Relaxed structures from a DFT study of the reaction Al (adatom) + Ga (top layer) → Al (top layer) + Ga (adatom) (incorporation of an adatom) on clean GaAs(110)

They can include metastable forms and reference structures, such as a clean host or a free molecule. Learned potentials proposed many of the starting structures, and made any amorphous part.

A slab (AlAs30Ga30H12, net moment 1 μB), relaxed in r2SCAN+rVV10 with the first 24 atoms held:
73
Lattice="11.9806 0 0 0 11.2954 0 0 0 25" pbc="T T F"
H 0 0.529 6.033
H 3.994 0.529 6.033
H 7.987 0.529 6.033
H 1.997 3.73 6
H 5.99 3.73 6
H 9.984 3.73 6
H 0 6.176 6.033
H 3.994 6.176 6.033
H 7.987 6.176 6.033
H 1.997 9.378 6
H 5.99 9.378 6
H 9.984 9.378 6
As 0 1.412 7.282
As 3.994 1.412 7.282
As 7.987 1.412 7.282
Ga 1.997 2.824 7.282
Ga 5.99 2.824 7.282
Ga 9.984 2.824 7.282
As 0 7.06 7.282
As 3.994 7.06 7.282
As 7.987 7.06 7.282
Ga 1.997 8.472 7.282
Ga 5.99 8.472 7.282
Ga 9.984 8.472 7.282
Ga 0.001 5.565 9.232
Ga 3.992 5.565 9.232
Ga 7.987 5.576 9.247
Ga 4.005 11.222 9.245
Ga 7.987 11.228 9.248
Ga 11.969 11.222 9.245
As 1.997 4.153 9.283
As 5.995 4.156 9.301
As 9.979 4.156 9.301
As 1.997 9.824 9.28
As 5.997 9.808 9.295
As 9.977 9.808 9.295
Ga 1.997 2.7 11.228
As 0 6.987 11.238
As 3.993 6.987 11.238
Ga 1.997 8.411 11.247
As 4.006 1.303 11.274
As 7.987 1.288 11.297
As 11.968 1.303 11.274
Ga 5.996 2.727 11.273
Ga 9.978 2.727 11.273
As 7.987 6.972 11.279
Ga 5.991 8.399 11.275
Ga 9.984 8.399 11.275
As 1.997 4.095 13.192
Ga 0.046 5.541 13.222
Ga 3.947 5.541 13.222
As 1.997 9.9 13.223
As 5.978 4.159 13.271
As 9.996 4.159 13.271
Ga 7.987 5.553 13.306
As 5.95 9.805 13.301
As 10.024 9.806 13.301
Ga 0.008 0.039 13.413
Ga 3.985 0.039 13.413
Ga 7.987 11.199 13.378
Ga 1.997 8.08 14.749
Ga 6.033 7.926 14.822
Ga 9.942 7.926 14.821
Ga 5.969 2.327 14.867
Ga 10.005 2.328 14.867
Ga 1.997 2.784 15.293
As 0.082 6.777 15.405
As 3.912 6.777 15.405
As 0.05 1.241 15.543
As 3.944 1.241 15.543
As 7.987 1.154 15.498
As 7.987 6.7 15.525
Al 1.997 5.084 16.556

A slab (AlAs30Ga30H12, net moment 1 μB), relaxed in r2SCAN+rVV10 with the first 24 atoms held:
73
Lattice="11.9806 0 0 0 11.2954 0 0 0 25" pbc="T T F"
H 0 0.529 6.033
H 3.994 0.529 6.033
H 7.987 0.529 6.033
H 1.997 3.73 6
H 5.99 3.73 6
H 9.984 3.73 6
H 0 6.176 6.033
H 3.994 6.176 6.033
H 7.987 6.176 6.033
H 1.997 9.378 6
H 5.99 9.378 6
H 9.984 9.378 6
As 0 1.412 7.282
As 3.994 1.412 7.282
As 7.987 1.412 7.282
Ga 1.997 2.824 7.282
Ga 5.99 2.824 7.282
Ga 9.984 2.824 7.282
As 0 7.06 7.282
As 3.994 7.06 7.282
As 7.987 7.06 7.282
Ga 1.997 8.472 7.282
Ga 5.99 8.472 7.282
Ga 9.984 8.472 7.282
Ga 3.994 5.561 9.222
Ga 7.992 5.569 9.241
Ga 11.975 5.569 9.241
Ga 3.993 11.218 9.237
As 1.993 4.156 9.297
As 5.994 4.156 9.297
As 9.984 4.151 9.298
As 1.989 9.817 9.285
As 5.998 9.817 9.285
As 9.984 9.806 9.3
Ga 7.994 11.227 9.25
Ga 11.974 11.227 9.25
As 3.994 7.019 11.197
Ga 1.963 8.395 11.248
Ga 6.024 8.397 11.249
As 3.993 1.298 11.261
As 7.991 1.305 11.291
As 11.977 1.305 11.291
Ga 1.995 2.712 11.259
Ga 5.992 2.712 11.259
Ga 9.984 2.733 11.276
As 8.001 6.959 11.271
As 11.966 6.959 11.27
Ga 9.984 8.412 11.294
Ga 3.996 5.578 13.15
As 2.01 4.144 13.239
As 5.978 4.139 13.239
As 1.986 9.816 13.249
As 6.001 9.818 13.25
As 9.983 4.161 13.273
Ga 0.012 5.566 13.319
Ga 7.973 5.566 13.319
As 9.983 9.858 13.302
Ga 3.993 11.232 13.323
Ga 7.971 0.001 13.41
Ga 0.016 11.292 13.407
Ga 1.905 7.978 14.79
Ga 6.082 7.979 14.791
Ga 9.983 7.988 14.82
Ga 9.985 2.359 14.895
Ga 2.08 2.527 15.107
Ga 5.914 2.54 15.128
As 3.994 6.826 15.337
As 3.997 1.045 15.453
As 0.042 1.231 15.547
As 8.01 6.755 15.501
As 11.956 6.754 15.501
As 7.949 1.232 15.552
Al 4.016 4.256 16.123

A slab (AlAs30Ga30H12, net moment 1 μB), relaxed in r2SCAN+rVV10 with the first 24 atoms held:
73
Lattice="11.9806 0 0 0 11.2954 0 0 0 25" pbc="T T F"
H 0 0.529 6.033
H 3.994 0.529 6.033
H 7.987 0.529 6.033
H 1.997 3.73 6
H 5.99 3.73 6
H 9.984 3.73 6
H 0 6.176 6.033
H 3.994 6.176 6.033
H 7.987 6.176 6.033
H 1.997 9.378 6
H 5.99 9.378 6
H 9.984 9.378 6
As 0 1.412 7.282
As 3.994 1.412 7.282
As 7.987 1.412 7.282
Ga 1.997 2.824 7.282
Ga 5.99 2.824 7.282
Ga 9.984 2.824 7.282
As 0 7.06 7.282
As 3.994 7.06 7.282
As 7.987 7.06 7.282
Ga 1.997 8.472 7.282
Ga 5.99 8.472 7.282
Ga 9.984 8.472 7.282
Ga 0 5.569 9.241
Ga 3.994 5.57 9.239
Ga 7.987 5.57 9.239
Ga 0 11.225 9.243
Ga 3.993 11.221 9.242
Ga 7.988 11.221 9.242
As 1.997 4.157 9.297
As 5.99 4.16 9.289
As 9.984 4.157 9.297
As 1.993 9.811 9.291
As 5.99 9.809 9.293
As 9.987 9.811 9.291
As 0 1.315 11.276
As 3.995 1.317 11.266
As 7.986 1.317 11.266
Ga 1.996 2.736 11.27
Ga 5.99 2.734 11.256
Ga 9.984 2.736 11.27
As 0 6.951 11.269
As 3.983 6.971 11.258
As 7.997 6.971 11.258
Ga 1.987 8.387 11.257
Ga 5.99 8.38 11.259
Ga 9.994 8.387 11.257
As 5.99 4.212 13.194
As 2.004 4.161 13.274
As 9.976 4.161 13.274
Ga 0 5.58 13.339
Ga 3.992 5.61 13.321
Ga 7.988 5.61 13.321
As 2.001 9.817 13.255
As 5.99 9.806 13.26
As 9.979 9.817 13.255
Ga 0 11.23 13.333
Ga 4.007 11.235 13.316
Ga 7.973 11.235 13.315
Ga 1.996 7.983 14.819
Ga 5.99 7.975 14.831
Ga 9.984 7.983 14.819
Ga 1.982 2.344 14.872
Ga 9.998 2.345 14.874
Ga 5.989 2.751 15.077
As 4.042 1.194 15.421
As 7.938 1.194 15.421
As 0 1.119 15.514
As 0 6.795 15.49
As 3.99 6.79 15.491
As 7.991 6.79 15.491
Al 5.992 1.596 17.4

A slab (AlAs30Ga30H12, net moment 1 μB), relaxed in r2SCAN+rVV10 with the first 24 atoms held:
73
Lattice="11.9806 0 0 0 11.2954 0 0 0 25" pbc="T T F"
H 0 0.529 6.033
H 3.994 0.529 6.033
H 7.987 0.529 6.033
H 1.997 3.73 6
H 5.99 3.73 6
H 9.984 3.73 6
H 0 6.176 6.033
H 3.994 6.176 6.033
H 7.987 6.176 6.033
H 1.997 9.378 6
H 5.99 9.378 6
H 9.984 9.378 6
As 0 1.412 7.282
As 3.994 1.412 7.282
As 7.987 1.412 7.282
Ga 1.997 2.824 7.282
Ga 5.99 2.824 7.282
Ga 9.984 2.824 7.282
As 0 7.06 7.282
As 3.994 7.06 7.282
As 7.987 7.06 7.282
Ga 1.997 8.472 7.282
Ga 5.99 8.472 7.282
Ga 9.984 8.472 7.282
Ga 0 5.575 9.245
Ga 3.995 5.567 9.233
Ga 7.986 5.567 9.233
Ga 0 11.226 9.247
Ga 3.985 11.223 9.246
Ga 7.995 11.223 9.246
As 1.993 4.157 9.299
As 5.99 4.155 9.284
As 9.987 4.157 9.299
As 1.992 9.809 9.294
As 5.99 9.821 9.284
As 9.989 9.809 9.294
Ga 5.991 2.714 11.237
As 3.993 6.981 11.243
As 7.987 6.982 11.243
As 0 1.295 11.289
As 3.986 1.308 11.274
As 7.994 1.307 11.275
Ga 1.994 2.73 11.27
Ga 9.987 2.729 11.27
As 0 6.969 11.275
Ga 1.996 8.396 11.271
Ga 5.99 8.406 11.252
Ga 9.985 8.396 11.27
As 5.989 4.123 13.206
Ga 4.025 5.56 13.25
Ga 7.955 5.559 13.248
As 5.99 9.879 13.235
As 2.005 4.162 13.267
As 9.975 4.162 13.267
Ga 0 5.564 13.312
As 2.029 9.808 13.288
As 9.953 9.809 13.288
Ga 4.001 0.016 13.397
Ga 7.979 0.015 13.397
Ga 0.001 11.207 13.366
Ga 1.969 7.947 14.827
Ga 10.018 7.95 14.829
Ga 5.989 8.054 14.771
Ga 2.011 2.332 14.859
Ga 9.97 2.332 14.858
Al 5.99 2.678 15.187
As 4.051 6.781 15.425
As 7.933 6.786 15.421
As 0 1.153 15.495
As 4.021 1.213 15.531
As 7.96 1.213 15.531
As 0.003 6.727 15.513
Ga 6.002 5.001 16.686

A slab (AlAs30Ga30H12, net moment 1 μB), relaxed in r2SCAN+rVV10 with the first 24 atoms held:
73
Lattice="11.9806 0 0 0 11.2954 0 0 0 25" pbc="T T F"
H 0 0.529 6.033
H 3.994 0.529 6.033
H 7.987 0.529 6.033
H 1.997 3.73 6
H 5.99 3.73 6
H 9.984 3.73 6
H 0 6.176 6.033
H 3.994 6.176 6.033
H 7.987 6.176 6.033
H 1.997 9.378 6
H 5.99 9.378 6
H 9.984 9.378 6
As 0 1.412 7.282
As 3.994 1.412 7.282
As 7.987 1.412 7.282
Ga 1.997 2.824 7.282
Ga 5.99 2.824 7.282
Ga 9.984 2.824 7.282
As 0 7.06 7.282
As 3.994 7.06 7.282
As 7.987 7.06 7.282
Ga 1.997 8.472 7.282
Ga 5.99 8.472 7.282
Ga 9.984 8.472 7.282
Ga 0 5.578 9.246
Ga 3.986 5.574 9.245
Ga 7.995 5.574 9.245
Ga 0 11.222 9.245
Ga 3.996 11.215 9.234
Ga 7.985 11.215 9.234
As 1.992 4.16 9.294
As 5.99 4.172 9.285
As 9.989 4.161 9.294
As 1.994 9.805 9.298
As 5.99 9.803 9.285
As 9.987 9.805 9.298
As 3.995 1.335 11.245
As 7.985 1.335 11.245
Ga 5.99 8.358 11.238
As 0 1.32 11.275
Ga 1.996 2.747 11.271
Ga 9.985 2.747 11.27
Ga 5.99 2.765 11.257
As 0 6.942 11.288
As 3.984 6.955 11.272
As 7.996 6.955 11.272
Ga 1.992 8.377 11.268
Ga 9.989 8.378 11.268
As 5.99 4.229 13.249
As 5.99 9.767 13.204
Ga 7.953 11.205 13.25
As 2.028 4.161 13.287
As 9.954 4.161 13.287
As 2.006 9.808 13.265
As 9.974 9.809 13.266
Ga 0 11.209 13.313
Ga 4.027 11.205 13.25
Ga 0 5.559 13.363
Ga 4.001 5.666 13.391
Ga 7.98 5.665 13.391
Ga 1.963 2.299 14.826
Ga 10.019 2.299 14.826
Al 5.99 2.39 14.778
Ga 2.012 7.977 14.855
Ga 9.969 7.977 14.855
Ga 5.991 8.329 15.201
As 4.04 1.129 15.428
As 7.941 1.131 15.427
As 0 1.079 15.514
As 0 6.799 15.492
As 4.025 6.859 15.531
As 7.956 6.859 15.531
Ga 5.993 10.599 16.647

A slab (AlAs30Ga30H12, net moment 1 μB), relaxed in r2SCAN+rVV10 with the first 24 atoms held:
73
Lattice="11.9806 0 0 0 11.2954 0 0 0 25" pbc="T T F"
H 0 0.529 6.033
H 3.994 0.529 6.033
H 7.987 0.529 6.033
H 1.997 3.73 6
H 5.99 3.73 6
H 9.984 3.73 6
H 0 6.176 6.033
H 3.994 6.176 6.033
H 7.987 6.176 6.033
H 1.997 9.378 6
H 5.99 9.378 6
H 9.984 9.378 6
As 0 1.412 7.282
As 3.994 1.412 7.282
As 7.987 1.412 7.282
Ga 1.997 2.824 7.282
Ga 5.99 2.824 7.282
Ga 9.984 2.824 7.282
As 0 7.06 7.282
As 3.994 7.06 7.282
As 7.987 7.06 7.282
Ga 1.997 8.472 7.282
Ga 5.99 8.472 7.282
Ga 9.984 8.472 7.282
Ga 0.002 5.567 9.234
Ga 3.991 5.567 9.233
Ga 7.988 5.574 9.244
Ga 4.001 11.222 9.246
Ga 7.987 11.226 9.246
Ga 11.973 11.222 9.246
As 1.997 4.154 9.286
As 5.993 4.157 9.299
As 9.981 4.157 9.299
As 1.997 9.821 9.284
As 5.995 9.809 9.294
As 9.979 9.809 9.294
Ga 1.997 2.711 11.239
As 0.001 6.981 11.244
As 3.992 6.982 11.243
As 4.002 1.307 11.275
As 7.986 1.294 11.289
As 11.972 1.307 11.275
Ga 5.993 2.731 11.269
Ga 9.98 2.73 11.27
As 7.988 6.969 11.273
Ga 1.996 8.409 11.254
Ga 5.991 8.394 11.269
Ga 9.984 8.395 11.27
As 1.997 4.118 13.206
Ga 0.034 5.555 13.248
Ga 3.959 5.557 13.245
As 1.998 9.882 13.236
As 5.981 4.162 13.272
As 9.993 4.16 13.269
Ga 7.988 5.563 13.309
As 5.958 9.807 13.287
As 10.014 9.809 13.286
Ga 0.007 0.018 13.396
Ga 3.987 0.021 13.402
Ga 7.984 11.208 13.367
Ga 6.023 7.946 14.824
Ga 9.951 7.948 14.823
Ga 1.997 8.054 14.769
Al 5.976 2.322 14.854
Ga 9.999 2.328 14.861
Ga 1.996 2.684 15.208
As 0.054 6.785 15.42
As 3.939 6.782 15.419
As 7.991 1.148 15.496
As 0.031 1.214 15.534
As 3.96 1.214 15.538
As 7.987 6.726 15.511
Ga 1.994 4.958 16.646

A slab (AlAs30Ga30H12, net moment 1 μB), relaxed in r2SCAN+rVV10 with the first 24 atoms held:
73
Lattice="11.9806 0 0 0 11.2954 0 0 0 25" pbc="T T F"
H 0 0.529 6.033
H 3.994 0.529 6.033
H 7.987 0.529 6.033
H 1.997 3.73 6
H 5.99 3.73 6
H 9.984 3.73 6
H 0 6.176 6.033
H 3.994 6.176 6.033
H 7.987 6.176 6.033
H 1.997 9.378 6
H 5.99 9.378 6
H 9.984 9.378 6
As 0 1.412 7.282
As 3.994 1.412 7.282
As 7.987 1.412 7.282
Ga 1.997 2.824 7.282
Ga 5.99 2.824 7.282
Ga 9.984 2.824 7.282
As 0 7.06 7.282
As 3.994 7.06 7.282
As 7.987 7.06 7.282
Ga 1.997 8.472 7.282
Ga 5.99 8.472 7.282
Ga 9.984 8.472 7.282
Ga 0.005 5.578 9.249
Ga 3.988 5.578 9.248
Ga 7.987 5.57 9.236
Ga 0.004 11.219 9.241
Ga 3.989 11.219 9.241
Ga 7.987 11.212 9.226
As 1.997 4.158 9.299
As 5.984 4.166 9.288
As 9.99 4.166 9.287
As 1.997 9.802 9.296
As 5.987 9.806 9.295
As 9.987 9.806 9.295
As 7.986 1.354 11.217
As 0.01 1.31 11.271
As 3.985 1.31 11.272
Ga 5.966 2.748 11.254
Ga 10.009 2.744 11.251
Ga 1.997 2.753 11.285
As 0.004 6.957 11.285
As 3.989 6.958 11.283
As 7.987 6.96 11.251
Ga 1.996 8.385 11.272
Ga 5.985 8.37 11.26
Ga 9.989 8.37 11.261
As 9.991 4.175 13.246
As 6 9.793 13.249
As 9.973 9.793 13.25
Ga 7.987 11.233 13.206
As 1.997 4.196 13.288
As 5.982 4.171 13.257
Ga 7.985 5.592 13.299
As 1.998 9.812 13.27
Ga 4.006 11.221 13.331
Ga 11.97 11.218 13.327
Ga 4.003 5.631 13.381
Ga 11.972 5.631 13.385
Ga 1.998 2.339 14.824
Al 5.931 2.324 14.799
Ga 10.05 2.339 14.796
Ga 1.999 8.002 14.876
Ga 6.036 8.118 15.045
Ga 9.941 8.122 15.05
As 7.995 1.174 15.378
As 7.988 6.702 15.449
As 0.015 1.124 15.498
As 3.974 1.119 15.503
As 4.015 6.842 15.534
As 11.963 6.843 15.538
Ga 8.001 9.765 16.262

A slab (AlAs30Ga30H12, net moment 1 μB), relaxed in r2SCAN+rVV10 with the first 24 atoms held:
73
Lattice="11.9806 0 0 0 11.2954 0 0 0 25" pbc="T T F"
H 0 0.529 6.033
H 3.994 0.529 6.033
H 7.987 0.529 6.033
H 1.997 3.73 6
H 5.99 3.73 6
H 9.984 3.73 6
H 0 6.176 6.033
H 3.994 6.176 6.033
H 7.987 6.176 6.033
H 1.997 9.378 6
H 5.99 9.378 6
H 9.984 9.378 6
As 0 1.412 7.282
As 3.994 1.412 7.282
As 7.987 1.412 7.282
Ga 1.997 2.824 7.282
Ga 5.99 2.824 7.282
Ga 9.984 2.824 7.282
As 0 7.06 7.282
As 3.994 7.06 7.282
As 7.987 7.06 7.282
Ga 1.997 8.472 7.282
Ga 5.99 8.472 7.282
Ga 9.984 8.472 7.282
Ga 4.002 5.574 9.245
Ga 7.987 5.578 9.246
Ga 11.972 5.574 9.245
Ga 0.001 11.215 9.234
Ga 3.992 11.214 9.233
Ga 7.987 11.223 9.245
As 1.997 4.173 9.284
As 5.996 4.161 9.295
As 9.979 4.16 9.295
As 1.997 9.803 9.286
As 5.994 9.804 9.299
As 9.98 9.804 9.299
As 0 1.335 11.243
As 3.994 1.337 11.241
Ga 1.995 8.355 11.235
As 7.987 1.321 11.275
Ga 9.983 2.748 11.272
Ga 1.996 2.761 11.253
Ga 5.992 2.752 11.274
As 7.988 6.939 11.29
As 4.002 6.955 11.273
As 11.97 6.954 11.274
Ga 5.996 8.375 11.268
Ga 9.979 8.377 11.269
As 1.998 4.235 13.235
As 1.996 9.769 13.198
Ga 0.031 11.206 13.247
Ga 3.962 11.201 13.24
As 5.961 4.153 13.303
As 10.015 4.159 13.291
As 5.983 9.807 13.266
As 9.991 9.81 13.265
Ga 7.986 11.213 13.317
Ga 7.986 5.556 13.364
Ga 0.005 5.665 13.396
Ga 3.992 5.663 13.391
Al 6.012 2.28 14.833
Ga 9.947 2.298 14.834
Ga 1.986 2.407 14.768
Ga 5.978 7.976 14.856
Ga 10 7.98 14.855
Ga 2.001 8.332 15.194
As 0.052 1.134 15.423
As 3.925 1.128 15.418
As 7.989 1.074 15.521
As 7.989 6.798 15.493
As 0.033 6.865 15.533
As 3.965 6.86 15.53
Ga 2.004 10.601 16.657

A slab (AlAs30Ga30H12, net moment 1 μB), relaxed in r2SCAN+rVV10 with the first 24 atoms held:
73
Lattice="11.9806 0 0 0 11.2954 0 0 0 25" pbc="T T F"
H 0 0.529 6.033
H 3.994 0.529 6.033
H 7.987 0.529 6.033
H 1.997 3.73 6
H 5.99 3.73 6
H 9.984 3.73 6
H 0 6.176 6.033
H 3.994 6.176 6.033
H 7.987 6.176 6.033
H 1.997 9.378 6
H 5.99 9.378 6
H 9.984 9.378 6
As 0 1.412 7.282
As 3.994 1.412 7.282
As 7.987 1.412 7.282
Ga 1.997 2.824 7.282
Ga 5.99 2.824 7.282
Ga 9.984 2.824 7.282
As 0 7.06 7.282
As 3.994 7.06 7.282
As 7.987 7.06 7.282
Ga 1.997 8.472 7.282
Ga 5.99 8.472 7.282
Ga 9.984 8.472 7.282
Ga -0.001 5.57 9.24
Ga 3.993 5.568 9.24
Ga 7.988 5.57 9.24
Ga 0.001 11.222 9.242
Ga 3.994 11.225 9.243
Ga 7.986 11.222 9.244
As 1.996 4.157 9.296
As 5.991 4.158 9.296
As 9.984 4.159 9.289
As 1.999 9.811 9.29
As 5.988 9.811 9.291
As 9.984 9.81 9.293
As 3.994 1.315 11.274
As 7.988 1.317 11.27
As 11.979 1.318 11.267
Ga 1.997 2.736 11.269
Ga 5.991 2.739 11.27
Ga 9.983 2.737 11.26
As 0.008 6.97 11.259
As 3.993 6.953 11.265
As 7.979 6.971 11.258
Ga 2.005 8.387 11.256
Ga 5.981 8.386 11.256
Ga 9.984 8.381 11.258
As 9.983 4.203 13.207
As 1.99 4.163 13.271
As 5.996 4.163 13.278
Ga 3.992 5.582 13.331
Ga 7.988 5.606 13.319
Ga 11.979 5.605 13.323
As 1.995 9.817 13.251
As 5.995 9.816 13.254
As 9.984 9.807 13.26
Ga 3.995 11.233 13.336
Ga 8.002 11.235 13.325
Ga 11.968 11.234 13.316
Ga 1.997 7.985 14.816
Ga 5.99 7.983 14.817
Ga 9.985 7.977 14.83
Ga 2.012 2.348 14.87
Al 5.981 2.339 14.867
Ga 9.987 2.693 15.061
As 8.025 1.191 15.431
As 11.948 1.187 15.422
As 3.99 1.127 15.51
As 0.005 6.792 15.491
As 3.993 6.794 15.485
As 7.983 6.79 15.489
Ga 9.994 1.631 17.48

A slab (AlAs30Ga30H12, net moment 1 μB), relaxed in r2SCAN+rVV10 with the first 24 atoms held:
73
Lattice="11.9806 0 0 0 11.2954 0 0 0 25" pbc="T T F"
H 0 0.529 6.033
H 3.994 0.529 6.033
H 7.987 0.529 6.033
H 1.997 3.73 6
H 5.99 3.73 6
H 9.984 3.73 6
H 0 6.176 6.033
H 3.994 6.176 6.033
H 7.987 6.176 6.033
H 1.997 9.378 6
H 5.99 9.378 6
H 9.984 9.378 6
As 0 1.412 7.282
As 3.994 1.412 7.282
As 7.987 1.412 7.282
Ga 1.997 2.824 7.282
Ga 5.99 2.824 7.282
Ga 9.984 2.824 7.282
As 0 7.06 7.282
As 3.994 7.06 7.282
As 7.987 7.06 7.282
Ga 1.997 8.472 7.282
Ga 5.99 8.472 7.282
Ga 9.984 8.472 7.282
Ga 0 5.576 9.243
Ga 3.992 5.573 9.242
Ga 7.988 5.573 9.242
Ga 0 11.218 9.241
Ga 3.994 11.219 9.24
Ga 7.987 11.219 9.24
As 1.994 4.162 9.292
As 5.99 4.161 9.293
As 9.987 4.162 9.292
As 1.997 9.806 9.296
As 5.99 9.809 9.288
As 9.984 9.806 9.296
As 0 1.307 11.269
As 3.986 1.322 11.26
As 7.995 1.322 11.26
Ga 1.989 2.739 11.259
Ga 5.99 2.736 11.26
Ga 9.992 2.739 11.259
As 0 6.962 11.274
As 3.994 6.966 11.265
As 7.987 6.966 11.265
Ga 1.995 8.384 11.268
Ga 5.99 8.383 11.255
Ga 9.985 8.384 11.268
As 5.99 9.849 13.204
As 2.001 4.169 13.257
As 5.991 4.157 13.269
As 9.98 4.169 13.257
Ga 0 5.584 13.333
Ga 4.007 5.587 13.313
Ga 7.974 5.587 13.313
As 2.004 9.814 13.267
As 9.977 9.814 13.267
Ga 0 11.231 13.338
Ga 3.996 11.255 13.327
Ga 7.984 11.255 13.327
Ga 1.996 2.335 14.823
Al 5.99 2.317 14.832
Ga 9.985 2.336 14.823
Ga 1.981 7.999 14.863
Ga 9.999 7.999 14.864
Ga 5.99 8.319 15.038
As 4.022 6.828 15.427
As 7.958 6.828 15.427
As 0 1.149 15.493
As 3.984 1.14 15.496
As 7.997 1.14 15.496
As 0 6.778 15.507
Ga 5.987 7.32 17.471
